Relaxed structures from a DFT study of an O vacancy holding one H in amorphous In-Ga-Zn oxide (In:Ga:Zn = 3:2:1)

They can include metastable forms and reference structures, such as a clean host or a free molecule. Learned potentials proposed many of the starting structures, and made any amorphous part.

A periodic cell (Ga24HIn36O101Zn12, charge +1), relaxed in HSE06:
174
Lattice="12.9798 0 0 0 12.9798 0 0 0 12.9798" pbc="T T T"
O 2.35 3.3 0.038
O 6.424 6.631 0.024
O 1.898 6.766 0.1
O 3.497 11.311 0.096
O 4.517 4.947 0.332
Ga 10.039 1.08 0.539
In 8.096 3.282 0.53
In 8.303 7.518 0.465
O 0.43 9.245 0.59
In 4.549 2.896 0.745
In 10.97 5.027 0.681
O 8.201 1.106 0.814
O 4.281 8.663 0.916
Zn 3.945 0.035 1.068
Ga 0.918 3.716 1.136
O 8.951 5.435 1.077
O 10.18 2.847 1.223
O 12.1 6.758 1.188
O 11.137 12.79 1.216
In 9.827 10.812 1.367
In 0.199 0.427 1.527
Ga 5.751 5.718 1.567
Zn 2.886 7.499 1.622
Ga 4.4 10.372 1.577
O 9.385 8.654 1.848
O 0.772 11.447 1.879
O 2.358 0.526 2.118
O 5.313 1.148 2.072
O 0.052 2.375 2.065
O 6.787 4.058 2.079
H 6.579 9.263 2.173
In 7.154 0.184 2.392
O 1.577 4.869 2.464
O 4.289 6.32 2.63
O 6.959 6.696 2.705
In 0.04 9.467 2.665
O 8.32 11.496 2.676
O 4.075 3.431 2.758
O 11.471 4.781 2.895
O 11.145 10.456 2.911
In 0.068 6.242 3.045
O 1.544 7.861 3.004
O 6.168 9.405 3.039
O 3.102 10.374 2.973
In 11.276 2.741 3.155
In 8.325 5.184 3.198
Ga 3.224 4.971 3.327
Ga 10.089 8.175 3.529
Ga 1.665 11.881 3.529
In 3.299 1.671 3.551
Zn 6.117 2.898 3.63
O 10.324 0.882 3.797
O 11.924 7.963 3.842
O 0.112 0.091 3.949
In 5.685 7.558 4.028
In 4.545 11.52 4.054
O 7.444 1.391 4.162
In 11.268 12.012 4.211
O 9.522 6.515 4.285
In 7.648 10.305 4.32
O 9.333 3.642 4.353
O 0.859 10.425 4.413
In 2.478 9.066 4.642
O 2.952 12.791 4.62
Ga 9.112 1.802 4.791
O 9.24 9.181 4.848
O 6.415 11.897 4.768
O 1.84 2.467 4.884
Zn 10.96 5.198 4.866
O 4.843 1.882 4.991
O 6.639 4.335 4.966
O 3.945 7.635 4.965
Ga 0.385 1.417 5.21
O 3.237 4.927 5.174
O 12.968 5.599 5.191
O 11.994 2.617 5.269
Zn 12.691 7.548 5.705
O 6.621 8.561 5.661
O 3.969 10.349 5.664
In 6.346 0.585 6.038
In 1.365 4.181 6.105
Zn 8.486 7.79 6.101
In 4.98 3.716 6.197
O 1.505 8.048 6.237
O 11.135 11.469 6.188
Zn 3.039 1.117 6.338
In 8.275 4.166 6.394
O 9.338 1.969 6.613
In 3.395 6.649 6.646
O 1.006 0.643 6.825
O 10.445 4.767 6.784
O 7.867 6.148 6.92
O 11.136 7.771 6.862
O 6.543 2.379 7.04
O 4.484 0.034 7.249
O 3.313 2.919 7.201
O 7.858 12.535 7.226
Ga 5.847 8.745 7.341
Ga 4.259 11.161 7.26
In 11.245 2.852 7.368
In 12.567 12.219 7.518
In 10.662 9.754 7.59
O 5.019 5.289 7.684
O 2.089 5.468 7.704
Zn 1.51 9.29 7.663
O 8.586 9.302 7.666
O 0.341 3.153 7.755
O 4.097 8.248 7.82
Ga 9.475 0.293 7.911
Ga 10.867 6.246 7.859
O 5.926 10.526 7.861
O 11.292 0.82 8.116
O 12.758 10.222 8.149
O 2.694 10.774 8.165
Ga 7.817 10.963 8.278
Ga 6.685 5.885 8.368
O 7.903 4.012 8.522
Ga 0.948 1.714 8.746
O 6.532 7.746 8.731
O 9.753 11.533 8.7
Ga 7.198 2.311 8.758
In 3.117 4.055 8.942
Zn 4.328 0.907 9.043
O 12.171 5.849 9.066
Zn 0.995 6.398 9.095
O 9.633 6.628 9.203
O 8.661 1.275 9.308
O 0.734 12.821 9.315
O 1.601 8.201 9.354
O 2.655 1.933 9.536
O 10.728 3.371 9.519
In 8.305 8.295 9.661
O 10.707 9.02 9.721
Ga 2.148 11.661 9.655
O 5.873 1.677 9.8
In 3.632 8.343 9.843
O 7.817 10.334 10.118
In 9.06 4.85 10.19
O 7.138 5.744 10.229
In 12.804 9.516 10.218
O 3.687 12.417 10.263
O 1.478 4.91 10.364
O 0.217 2.141 10.526
Ga 9.768 2.107 10.504
In 12.424 4.256 10.639
Zn 10.029 10.828 10.62
O 4.097 4.218 10.69
Ga 10.762 7.255 10.768
O 1.624 10.447 10.914
In 12.368 0.196 11.045
O 4.733 9.6 11.054
O 11.884 11.205 11.121
O 4.317 6.989 11.273
O 12.468 7.754 11.309
O 8.778 3.276 11.513
In 5.778 5.04 11.538
O 10.734 5.467 11.478
Ga 4.543 11.367 11.492
In 2.207 1.751 11.605
O 9.138 7.8 11.565
O 10.581 1.028 11.705
Zn 5.969 1.203 11.656
Ga 7.414 10.727 11.913
O 6.17 12.124 11.921
In 2.8 5.324 11.97
Ga 5.296 8.223 12.394
O 9.142 11.077 12.437
O 0.964 0.161 12.472
O 4.072 1.237 12.47
O 6.267 3.042 12.464
O 12.698 4.207 12.821
O 6.868 9.219 12.839
In 1.388 10.958 12.906
Ga 0.236 7.523 12.962

A periodic cell (Ga24HIn36O101Zn12, charge +1), relaxed in r2SCAN:
174
Lattice="12.9798 0 0 0 12.9798 0 0 0 12.9798" pbc="T T T"
O 1.952 6.865 0.082
O 4.507 5.002 0.285
H 3.502 10.357 0.422
O 0.239 9.229 0.54
Ga 9.982 1.035 0.59
In 4.367 2.951 0.629
In 8.069 3.265 0.595
In 8.299 7.482 0.561
In 10.955 5.009 0.695
O 8.13 1.071 0.89
O 4.373 8.771 0.85
Ga 0.899 3.711 1.11
O 8.931 5.417 1.118
Zn 3.808 12.76 1.104
O 10.155 2.821 1.232
O 12.124 6.715 1.183
O 11.087 12.74 1.255
Ga 5.695 10.089 1.408
In 9.864 10.774 1.373
Ga 5.758 5.743 1.527
In 0.161 0.429 1.558
Zn 2.966 7.622 1.6
O 0.702 11.425 1.803
O 9.416 8.647 1.875
O 0.023 2.395 2.05
O 2.293 0.482 2.147
O 6.764 4.094 2.118
O 1.616 4.856 2.415
In 7.199 0.081 2.533
O 5.094 0.288 2.507
O 4.306 6.316 2.587
O 6.984 6.795 2.606
In 0.057 9.481 2.647
O 4.12 3.336 2.675
O 8.478 11.468 2.803
O 11.468 4.803 2.911
O 1.584 7.914 2.933
O 3.128 10.603 2.937
In 0.117 6.245 3.039
O 11.133 10.369 2.97
In 11.264 2.763 3.179
O 6.028 9.616 3.182
Ga 3.27 4.923 3.265
In 8.29 5.237 3.274
Ga 1.732 11.882 3.461
In 3.378 1.576 3.564
Ga 10.148 8.248 3.572
Zn 6.185 2.986 3.701
O 10.31 0.901 3.788
O 0.086 0.08 3.913
In 5.675 7.675 3.943
O 11.968 7.938 3.859
In 4.632 11.507 3.989
O 7.463 1.463 4.165
In 11.224 12.005 4.191
O 9.515 6.57 4.345
O 9.351 3.666 4.386
In 7.664 10.267 4.393
O 0.847 10.465 4.401
In 2.532 9.179 4.549
O 2.968 12.801 4.713
Ga 9.139 1.822 4.826
O 1.844 2.469 4.801
O 6.492 11.952 4.766
Zn 10.972 5.224 4.876
O 3.916 7.66 4.863
O 9.313 9.198 4.949
O 4.926 1.975 4.971
O 6.684 4.446 4.978
O 3.283 4.912 5.116
Ga 0.398 1.409 5.151
O 0.015 5.598 5.181
O 12.009 2.621 5.287
Zn 12.702 7.546 5.708
O 6.67 8.514 5.656
O 4.057 10.338 5.652
In 6.361 0.611 6.051
In 1.377 4.136 6.073
Zn 8.523 7.724 6.077
O 1.522 8.082 6.146
In 4.969 3.752 6.199
O 11.051 11.541 6.207
Zn 3.013 1.074 6.342
In 8.286 4.162 6.449
In 3.301 6.704 6.534
O 9.362 1.957 6.656
O 0.989 0.677 6.82
O 10.438 4.775 6.793
O 11.159 7.776 6.884
O 7.896 6.151 7.002
O 6.575 2.421 7.052
O 3.267 2.903 7.155
Ga 4.284 11.184 7.227
O 4.514 0.06 7.264
Ga 5.839 8.743 7.302
O 7.866 12.535 7.281
In 11.258 2.862 7.401
Zn 1.507 9.343 7.546
In 12.552 12.24 7.492
O 2.1 5.464 7.646
In 10.629 9.771 7.562
O 4.075 8.251 7.733
O 8.567 9.298 7.712
O 0.344 3.186 7.768
O 5 5.231 7.762
Ga 10.853 6.255 7.876
O 5.927 10.52 7.861
Ga 9.485 0.283 7.969
O 12.751 10.229 8.089
O 2.711 10.777 8.132
O 11.302 0.828 8.235
Ga 7.798 10.959 8.318
Ga 6.657 5.887 8.395
O 7.889 4.016 8.589
Ga 0.964 1.723 8.709
O 6.456 7.75 8.738
Ga 7.178 2.314 8.796
O 9.781 11.531 8.789
In 3.164 4.073 8.914
Zn 4.328 0.905 9.044
O 12.182 5.761 9.01
Zn 0.979 6.372 9.01
O 1.559 8.186 9.219
O 9.657 6.673 9.252
O 0.733 12.814 9.304
O 8.625 1.261 9.352
O 2.668 1.928 9.514
O 10.685 3.371 9.564
Ga 2.134 11.642 9.628
In 8.24 8.272 9.684
In 3.589 8.373 9.75
O 5.836 1.708 9.845
O 10.742 9.058 9.772
In 12.853 9.424 10.124
O 7.759 10.31 10.136
In 9.066 4.867 10.219
O 1.498 4.936 10.316
O 7.151 5.812 10.26
O 3.649 12.434 10.282
O 0.213 2.164 10.483
Ga 9.707 2.117 10.556
In 12.427 4.269 10.62
O 4.09 4.136 10.725
Zn 10.13 10.799 10.675
Ga 10.723 7.305 10.841
O 1.671 10.352 10.841
In 12.3 0.255 10.957
O 4.767 9.566 10.996
O 4.262 6.965 11.162
O 12.502 7.664 11.257
O 12.049 11.179 11.257
Ga 4.527 11.329 11.443
O 8.692 3.287 11.549
In 5.799 4.969 11.507
O 10.703 5.494 11.51
In 2.195 1.693 11.572
O 9.102 7.87 11.631
O 10.52 1.006 11.739
Zn 5.938 1.169 11.697
In 2.788 5.395 11.912
Ga 7.445 10.796 11.895
O 6.138 12.136 11.861
Ga 5.249 8.151 12.292
O 0.878 0.211 12.445
O 9.181 11.1 12.42
O 6.206 2.978 12.538
O 4.037 1.128 12.59
In 0.958 10.99 12.722
O 12.69 4.21 12.791
O 6.413 6.668 12.929
Ga 0.234 7.496 12.944
O 6.823 9.326 12.933
O 3.294 11.21 12.943
O 2.311 3.302 12.951

A periodic cell (Ga24HIn36O101Zn12, charge +1), relaxed in HSE06:
174
Lattice="12.9798 0 0 0 12.9798 0 0 0 12.9798" pbc="T T T"
O 1.951 6.861 0.076
O 4.509 5.008 0.287
H 3.533 10.351 0.413
In 8.3 7.489 0.533
O 0.265 9.236 0.548
Ga 9.982 1.049 0.575
In 4.363 2.969 0.629
In 8.067 3.266 0.587
In 10.959 5.02 0.694
O 8.131 1.078 0.881
O 4.363 8.82 0.853
Ga 0.889 3.713 1.108
O 8.938 5.432 1.109
Zn 3.813 12.758 1.123
O 10.143 2.827 1.22
O 12.133 6.716 1.172
O 11.087 12.759 1.233
Ga 5.709 10.162 1.421
In 9.843 10.79 1.385
Ga 5.759 5.738 1.547
In 0.159 0.426 1.57
Zn 2.967 7.637 1.592
O 0.701 11.434 1.799
O 9.413 8.644 1.854
O 0.009 2.388 2.03
O 6.774 4.083 2.119
O 2.289 0.481 2.166
O 1.611 4.855 2.412
In 7.164 0.057 2.472
O 5.082 0.329 2.534
O 4.292 6.311 2.584
In 0.044 9.492 2.643
O 4.104 3.333 2.667
O 6.963 6.755 2.661
O 8.457 11.478 2.801
O 11.508 4.794 2.883
O 1.571 7.928 2.927
In 0.124 6.255 3.023
O 11.134 10.405 2.951
O 3.126 10.618 2.958
In 11.258 2.763 3.163
O 6.03 9.587 3.184
Ga 3.263 4.918 3.265
In 8.302 5.224 3.254
Ga 10.124 8.215 3.55
Ga 1.735 11.892 3.462
In 3.383 1.578 3.57
Zn 6.206 2.959 3.711
O 10.336 0.892 3.818
O 11.953 7.945 3.834
O 0.091 0.084 3.922
In 5.656 7.681 3.95
In 4.62 11.513 4.008
O 7.459 1.412 4.139
In 11.249 12.001 4.209
O 9.377 3.649 4.287
O 9.531 6.541 4.316
In 7.643 10.263 4.363
O 0.839 10.468 4.379
In 2.517 9.194 4.542
O 2.97 12.811 4.714
Ga 9.122 1.831 4.784
O 1.851 2.47 4.816
Zn 10.993 5.211 4.849
O 3.892 7.67 4.849
O 6.463 11.912 4.819
O 9.26 9.166 4.898
O 4.923 1.979 4.979
O 6.721 4.379 5.016
O 3.288 4.917 5.118
Ga 0.401 1.417 5.155
O 0.039 5.607 5.166
O 12.016 2.632 5.266
Zn 12.699 7.556 5.684
O 6.643 8.479 5.672
O 4.019 10.345 5.66
In 6.358 0.6 6.047
In 1.393 4.138 6.077
Zn 8.497 7.72 6.072
In 4.984 3.735 6.217
O 1.515 8.11 6.151
O 11.098 11.478 6.202
Zn 3.013 1.075 6.346
In 8.316 4.145 6.46
In 3.261 6.725 6.509
O 9.304 2.072 6.607
O 0.977 0.672 6.818
O 10.463 4.786 6.777
O 11.183 7.785 6.899
O 7.915 6.126 7.001
O 6.522 2.366 7.089
O 3.268 2.91 7.168
Ga 4.284 11.172 7.233
O 4.506 0.045 7.273
Ga 5.84 8.713 7.32
O 7.882 12.526 7.288
In 11.25 2.862 7.356
In 12.546 12.245 7.49
O 2.115 5.467 7.645
Zn 1.502 9.341 7.581
In 10.653 9.764 7.594
O 0.333 3.173 7.748
O 8.594 9.3 7.707
O 5.028 5.187 7.783
O 4.09 8.198 7.754
Ga 10.868 6.255 7.873
O 5.928 10.495 7.856
Ga 9.47 0.257 8.008
O 11.256 0.834 8.116
O 12.76 10.249 8.129
O 2.726 10.766 8.162
Ga 7.797 10.938 8.309
Ga 6.679 5.855 8.399
O 7.886 4.005 8.588
Ga 0.962 1.741 8.723
O 6.498 7.723 8.736
Ga 7.169 2.308 8.805
O 9.797 11.524 8.805
In 3.193 4.087 8.908
O 12.185 5.775 9.026
Zn 0.99 6.368 9.023
Zn 4.329 0.904 9.05
O 9.663 6.663 9.246
O 1.574 8.187 9.25
O 0.71 12.831 9.302
O 8.632 1.273 9.354
O 2.662 1.944 9.531
O 10.693 3.373 9.556
Ga 2.115 11.655 9.626
In 8.264 8.271 9.671
In 3.599 8.359 9.759
O 10.748 9.056 9.777
O 5.835 1.705 9.858
O 7.766 10.298 10.125
In 9.07 4.862 10.217
In 12.848 9.441 10.152
O 1.499 4.934 10.325
O 7.155 5.776 10.27
O 3.619 12.45 10.295
O 0.204 2.161 10.49
Ga 9.719 2.13 10.551
In 12.427 4.271 10.621
O 4.094 4.181 10.718
Zn 10.132 10.799 10.695
Ga 10.731 7.292 10.833
O 1.643 10.385 10.85
In 12.325 0.255 11.006
O 4.74 9.578 10.989
O 4.275 6.986 11.188
O 12.493 7.69 11.271
O 12.043 11.194 11.271
Ga 4.513 11.337 11.437
In 5.792 4.996 11.524
O 10.706 5.489 11.504
In 2.203 1.702 11.581
O 8.705 3.289 11.55
O 9.104 7.852 11.611
O 10.527 1.01 11.723
Zn 5.93 1.177 11.706
O 6.135 12.13 11.814
In 2.79 5.402 11.912
Ga 7.429 10.784 11.883
Ga 5.247 8.183 12.318
O 9.16 11.08 12.433
O 0.9 0.219 12.459
O 6.203 2.999 12.546
O 4.034 1.148 12.611
In 0.989 10.993 12.742
O 12.679 4.209 12.789
O 2.305 3.309 12.947
Ga 0.241 7.508 12.947
O 6.816 9.312 12.906
O 3.301 11.205 12.946
O 6.411 6.674 12.964

A periodic cell (Ga24HIn36O101Zn12, charge +1), relaxed in r2SCAN:
174
Lattice="12.9798 0 0 0 12.9798 0 0 0 12.9798" pbc="T T T"
O 1.794 6.617 0.077
O 4.459 5.01 0.242
O 3.605 11.197 0.191
Ga 9.992 1.057 0.631
In 4.346 2.989 0.596
In 8.078 3.305 0.617
In 8.202 7.569 0.558
O 0.489 9.203 0.592
In 10.922 5.079 0.684
O 4.126 8.408 0.724
O 8.14 1.085 0.956
Ga 0.896 3.739 1.069
O 8.901 5.448 1.135
Zn 3.852 12.953 1.072
O 10.152 2.859 1.23
O 12.094 6.779 1.205
O 11.098 12.762 1.327
In 9.899 10.726 1.355
In 0.18 0.436 1.526
Ga 5.7 5.762 1.514
Zn 2.817 7.249 1.589
Ga 4.24 9.994 1.552
O 9.498 8.628 1.851
O 0.725 11.439 1.853
O 0.029 2.406 2.015
O 2.316 0.529 2.124
O 6.74 4.117 2.135
O 1.593 4.821 2.441
O 5.209 0.093 2.476
O 6.905 6.832 2.545
O 4.243 6.233 2.575
In 7.318 0.104 2.651
O 4.113 3.285 2.659
In 0.099 9.44 2.679
O 5.594 9.972 2.794
O 11.415 4.857 2.921
O 11.186 10.337 2.948
O 3.066 10.568 2.894
O 1.593 7.846 2.988
O 8.761 11.616 2.97
In 0.089 6.229 3.052
In 11.293 2.82 3.151
Ga 3.262 4.867 3.286
In 8.241 5.321 3.267
H 7.669 8.877 3.411
Ga 1.653 11.893 3.524
In 3.304 1.604 3.599
Ga 10.178 8.338 3.618
O 10.262 1.044 3.728
Zn 6.166 3.011 3.703
In 5.81 8.069 3.812
O 0.046 0.083 3.904
O 11.985 7.93 3.896
In 4.657 11.555 4.017
In 11.059 12.096 4.031
O 7.462 1.524 4.223
O 9.318 3.782 4.428
O 9.445 6.671 4.375
In 7.831 10.313 4.447
O 0.919 10.41 4.431
In 2.571 9.106 4.586
O 6.578 11.956 4.746
O 2.943 12.781 4.673
Ga 9.145 1.938 4.841
O 1.794 2.467 4.817
O 4.079 7.692 4.799
O 4.905 1.939 4.947
Zn 10.916 5.272 4.892
O 6.661 4.425 5.014
O 3.284 4.898 5.124
Ga 0.338 1.406 5.166
O 12.976 5.572 5.188
O 9.56 9.299 5.162
O 11.972 2.636 5.288
O 4.036 10.386 5.638
Zn 12.764 7.508 5.729
O 6.685 8.654 5.699
Zn 8.49 7.74 6.033
In 6.352 0.615 6.06
In 1.381 4.157 6.09
O 11.047 11.664 6.077
In 4.98 3.733 6.216
O 1.597 8.038 6.169
Zn 2.972 1.063 6.377
In 8.273 4.226 6.47
In 3.457 6.687 6.496
O 9.363 1.986 6.666
O 0.978 0.659 6.804
O 10.432 4.813 6.812
O 11.241 7.768 6.904
O 7.843 6.201 7.009
O 6.506 2.398 7.1
O 3.258 2.91 7.133
O 4.467 0.051 7.268
In 10.568 9.8 7.265
Ga 4.265 11.167 7.254
O 7.84 12.597 7.273
In 11.257 2.904 7.417
Ga 5.904 8.793 7.368
Zn 1.449 9.33 7.549
In 12.503 12.238 7.474
O 2.14 5.509 7.617
O 4.997 5.292 7.716
O 4.129 8.269 7.714
O 8.52 9.332 7.692
O 0.358 3.178 7.78
Ga 9.505 0.325 7.919
Ga 10.876 6.282 7.904
O 5.92 10.577 7.912
O 12.69 10.22 8.015
O 11.327 0.867 8.208
O 2.724 10.719 8.194
Ga 7.818 11.016 8.298
Ga 6.621 5.969 8.41
O 7.955 3.958 8.569
O 9.803 11.539 8.617
Ga 0.93 1.689 8.717
Ga 7.212 2.281 8.805
O 6.489 7.813 8.823
In 3.118 4.06 8.891
O 12.204 5.756 9.022
Zn 0.993 6.393 8.97
Zn 4.348 0.885 9.076
O 9.64 6.645 9.243
O 1.514 8.224 9.24
O 0.732 12.786 9.289
O 8.672 1.235 9.369
O 2.663 1.899 9.484
O 10.712 3.363 9.588
In 8.337 8.347 9.663
In 3.56 8.41 9.714
O 10.649 9.022 9.742
Ga 2.141 11.64 9.661
O 5.888 1.638 9.865
In 12.751 9.504 10.114
O 7.872 10.421 10.141
In 9.063 4.853 10.209
O 7.128 5.739 10.217
O 1.499 4.905 10.258
O 3.639 12.436 10.356
O 0.22 2.12 10.514
Ga 9.737 2.105 10.584
In 12.428 4.27 10.63
Zn 10.011 10.821 10.564
O 4.11 4.101 10.673
Ga 10.698 7.321 10.849
O 1.615 10.399 10.9
In 12.324 0.196 11.003
O 4.702 9.59 10.982
O 4.245 6.967 11.088
O 11.86 11.197 11.099
O 12.454 7.755 11.282
In 2.197 1.674 11.543
In 5.808 4.937 11.5
O 10.7 5.507 11.503
Ga 4.557 11.329 11.508
O 8.697 3.277 11.557
O 9.076 7.845 11.635
Zn 6.005 1.153 11.725
O 10.558 1.024 11.794
In 2.814 5.396 11.812
Ga 7.42 10.719 11.939
O 6.163 12.114 11.963
Ga 5.271 8.142 12.244
O 0.956 0.12 12.452
O 4.072 1.182 12.537
O 9.136 11.096 12.479
O 6.22 2.98 12.562
O 12.647 4.227 12.793
O 6.78 9.201 12.773
O 2.288 3.277 12.917
O 6.394 6.592 12.894
Ga 0.206 7.509 12.933
In 1.376 10.938 12.891

A periodic cell (Ga24HIn36O101Zn12, charge +1), relaxed in HSE06:
174
Lattice="12.9798 0 0 0 12.9798 0 0 0 12.9798" pbc="T T T"
O 1.794 6.633 0.057
O 4.459 5.019 0.233
O 3.611 11.197 0.205
In 8.205 7.578 0.54
Ga 10 1.078 0.621
In 4.335 3.009 0.59
In 8.075 3.31 0.607
O 0.486 9.215 0.603
In 10.922 5.08 0.678
O 4.124 8.418 0.736
O 8.148 1.104 0.948
Ga 0.887 3.742 1.063
O 8.909 5.461 1.132
Zn 3.853 12.958 1.086
O 10.143 2.87 1.236
O 12.102 6.763 1.195
O 11.11 12.79 1.303
In 9.881 10.741 1.36
In 0.187 0.435 1.53
Ga 5.7 5.758 1.526
Zn 2.81 7.246 1.589
Ga 4.245 9.995 1.571
O 9.49 8.635 1.845
O 0.742 11.451 1.848
O 0.024 2.401 1.999
O 2.322 0.535 2.145
O 6.755 4.112 2.14
O 1.583 4.826 2.433
O 5.226 0.047 2.475
In 7.312 0.115 2.617
O 4.091 3.275 2.645
O 4.227 6.214 2.568
O 6.886 6.807 2.585
In 0.089 9.453 2.678
O 5.583 9.943 2.825
O 11.429 4.842 2.914
O 11.19 10.386 2.924
O 3.077 10.575 2.904
O 8.692 11.6 2.915
In 0.083 6.234 3.044
O 1.577 7.853 2.985
In 11.298 2.809 3.141
In 8.261 5.32 3.243
Ga 3.25 4.855 3.286
H 7.658 8.838 3.412
Ga 1.675 11.9 3.518
In 3.303 1.611 3.616
Ga 10.156 8.316 3.609
O 10.286 1.024 3.745
Zn 6.196 3.007 3.722
In 5.795 8.048 3.834
O 0.069 0.091 3.91
O 11.971 7.941 3.873
In 4.661 11.543 4.035
In 11.121 12.097 4.052
O 7.474 1.493 4.212
O 9.314 3.774 4.41
O 9.448 6.656 4.36
In 7.811 10.304 4.392
O 0.924 10.414 4.405
In 2.558 9.104 4.591
O 2.959 12.785 4.671
Ga 9.149 1.931 4.829
O 1.802 2.466 4.843
O 4.056 7.688 4.801
O 6.567 11.926 4.783
O 4.915 1.941 4.939
Zn 10.926 5.254 4.882
O 6.672 4.392 5.053
O 3.279 4.89 5.123
O 9.539 9.303 5.128
Ga 0.344 1.409 5.182
O 0.007 5.578 5.176
O 11.972 2.631 5.274
O 4.004 10.388 5.647
Zn 12.763 7.516 5.711
O 6.669 8.628 5.705
Zn 8.476 7.746 6.024
In 6.351 0.602 6.058
In 1.389 4.168 6.088
O 11.103 11.621 6.07
In 4.991 3.716 6.234
O 1.591 8.055 6.179
Zn 2.966 1.055 6.39
In 8.295 4.23 6.469
In 3.464 6.682 6.498
O 9.357 2.001 6.65
O 0.969 0.646 6.809
O 10.45 4.813 6.81
O 11.244 7.775 6.904
O 7.865 6.193 7.011
O 6.475 2.359 7.118
O 3.276 2.908 7.154
In 10.574 9.804 7.245
O 4.458 0.037 7.276
Ga 4.261 11.157 7.262
O 7.833 12.61 7.288
In 11.258 2.902 7.402
Ga 5.911 8.785 7.378
In 12.498 12.238 7.499
O 2.151 5.505 7.616
Zn 1.446 9.325 7.583
O 5.011 5.304 7.688
O 4.148 8.24 7.735
O 8.539 9.342 7.678
O 0.359 3.162 7.758
Ga 9.494 0.335 7.926
Ga 10.884 6.285 7.903
O 5.923 10.568 7.905
O 12.687 10.226 8.043
O 11.314 0.872 8.166
O 2.735 10.71 8.224
Ga 7.823 11.016 8.284
Ga 6.627 5.972 8.396
O 7.977 3.934 8.551
O 9.803 11.543 8.591
Ga 0.927 1.695 8.73
Ga 7.212 2.272 8.802
O 6.53 7.811 8.819
In 3.107 4.056 8.895
O 12.208 5.767 9.026
Zn 1.001 6.393 8.976
Zn 4.35 0.882 9.083
O 9.646 6.638 9.241
O 1.529 8.222 9.27
O 0.731 12.797 9.295
O 8.679 1.243 9.376
O 2.657 1.904 9.503
O 10.722 3.368 9.585
In 8.37 8.361 9.644
In 3.567 8.405 9.719
Ga 2.133 11.643 9.672
O 10.636 9.018 9.754
O 5.892 1.636 9.87
In 12.728 9.522 10.131
O 7.88 10.425 10.13
In 9.059 4.852 10.194
O 7.114 5.691 10.196
O 1.495 4.902 10.264
O 3.628 12.435 10.371
O 0.217 2.12 10.517
Ga 9.743 2.121 10.581
In 12.422 4.279 10.631
Zn 9.999 10.834 10.55
O 4.107 4.144 10.656
Ga 10.693 7.317 10.854
O 1.575 10.427 10.918
In 12.335 0.205 11.03
O 4.675 9.593 10.992
O 4.249 6.98 11.099
O 11.839 11.226 11.065
O 12.434 7.785 11.299
In 5.8 4.954 11.505
O 10.697 5.507 11.498
Ga 4.551 11.33 11.516
In 2.191 1.68 11.553
O 8.707 3.292 11.557
O 9.061 7.828 11.621
Zn 5.992 1.164 11.727
O 10.567 1.044 11.786
In 2.813 5.41 11.805
Ga 7.418 10.716 11.928
O 6.159 12.106 11.956
Ga 5.262 8.149 12.257
O 0.964 0.129 12.46
O 9.127 11.08 12.485
O 4.064 1.201 12.557
O 6.214 3.003 12.567
O 12.635 4.221 12.788
O 6.778 9.199 12.759
O 2.281 3.284 12.91
O 6.396 6.595 12.915
Ga 0.206 7.524 12.937
In 1.396 10.937 12.909
